Relaxed point defects in MgN4Al2Ge2 (P-3m1)

Each is one defect in a periodic cell, named by the atoms that it adds and removes. Nearby atoms may have rearranged, and its site needn't be the most stable one. Unless it was free, the lattice is the bulk crystal's, which may come from another functional.

One Ge vacancy (Al24Ge23Mg12N48, net moment 2 μB), relaxed in r2SCAN:
107
Lattice="-9.1098 -5.2596 0 9.1098 -5.2596 0 0 0 14.1228" pbc="T T T"
Mg -1.519 -7.889 0.016
Mg 1.519 -7.889 0.016
Mg -6.075 -5.259 0.017
Mg -3.037 -5.254 0.012
Mg 0 -5.262 0.017
Mg 3.037 -5.254 0.012
Mg 6.075 -5.259 0.017
Mg -4.549 -2.632 0.012
Mg -1.523 -2.633 0.012
Mg 1.523 -2.633 0.012
Mg 4.549 -2.632 0.012
Mg 0 0 0.016
N -3.041 -8.762 1.402
N 0 -8.766 1.444
N 3.041 -8.762 1.402
N -4.563 -6.131 1.412
N -1.524 -6.134 1.402
N 1.524 -6.134 1.402
N 4.563 -6.131 1.412
N -3.037 -3.506 1.423
N 0 -3.516 1.412
N 3.037 -3.506 1.423
N -1.517 -0.883 1.402
N 1.517 -0.883 1.402
Al -3.041 -7.01 2.228
Al 3.041 -7.01 2.228
Al 0 -1.758 2.228
Al -6.076 -7.009 2.272
Al 0 -7.01 2.279
Al 6.076 -7.009 2.272
Al -7.589 -4.385 2.279
Al -4.56 -4.383 2.272
Al -1.516 -4.387 2.272
Al 1.516 -4.387 2.272
Al 4.56 -4.383 2.272
Al 7.589 -4.385 2.279
N -3.029 -7.017 4.032
N 3.029 -7.017 4.032
N 0 -6.771 4.032
N -7.382 -4.504 4.032
N 7.382 -4.504 4.032
N 0 -1.745 4.032
N -4.508 -4.391 4.086
N 4.508 -4.391 4.086
N -1.535 -4.338 4.086
N 1.535 -4.338 4.086
N -3.067 -1.79 4.086
N 3.067 -1.79 4.086
Ge -3 -8.772 5.018
Ge 3 -8.772 5.018
Ge -1.495 -6.164 5.018
Ge 1.495 -6.164 5.018
Ge -7.604 -6.102 5.018
Ge 7.604 -6.102 5.018
Ge -4.54 -6.145 5.098
Ge 4.54 -6.145 5.098
Ge -3.037 -3.506 5.099
Ge 0 -3.489 5.098
Ge 3.037 -3.506 5.099
Ge -3.038 -7.012 9.04
Ge 0 -7.009 9.05
Ge 3.038 -7.012 9.04
Ge -7.588 -4.385 9.05
Ge -4.553 -4.385 9.042
Ge -1.518 -4.381 9.042
Ge 1.518 -4.381 9.042
Ge 4.553 -4.385 9.042
Ge 7.588 -4.385 9.05
Ge -3.039 -1.754 9.042
Ge 0 -1.754 9.04
Ge 3.039 -1.754 9.042
N 0 -8.766 10.071
N -7.591 -6.132 10.074
N -4.554 -6.137 10.076
N -1.514 -6.138 10.074
N 1.514 -6.138 10.074
N 4.554 -6.137 10.076
N 7.591 -6.132 10.074
N -6.077 -3.509 10.074
N -3.037 -3.506 10.074
N 0 -3.505 10.076
N 3.037 -3.506 10.074
N 6.077 -3.509 10.074
Al 0 -8.766 11.882
Al -4.555 -6.136 11.882
Al -1.519 -6.136 11.883
Al 1.519 -6.136 11.883
Al 4.555 -6.136 11.882
Al -6.073 -3.506 11.883
Al -3.037 -3.506 11.88
Al 0 -3.507 11.882
Al 3.037 -3.506 11.88
Al 6.073 -3.506 11.883
Al -1.518 -0.877 11.883
Al 1.518 -0.877 11.883
N -1.517 -9.642 12.721
N 1.517 -9.642 12.721
N -3.037 -7.012 12.718
N 0 -7.015 12.721
N 3.037 -7.012 12.718
N -4.554 -4.382 12.719
N -1.519 -4.383 12.719
N 1.519 -4.383 12.719
N 4.554 -4.382 12.719
N -3.036 -1.754 12.719
N 0 -1.754 12.718
N 3.036 -1.754 12.719
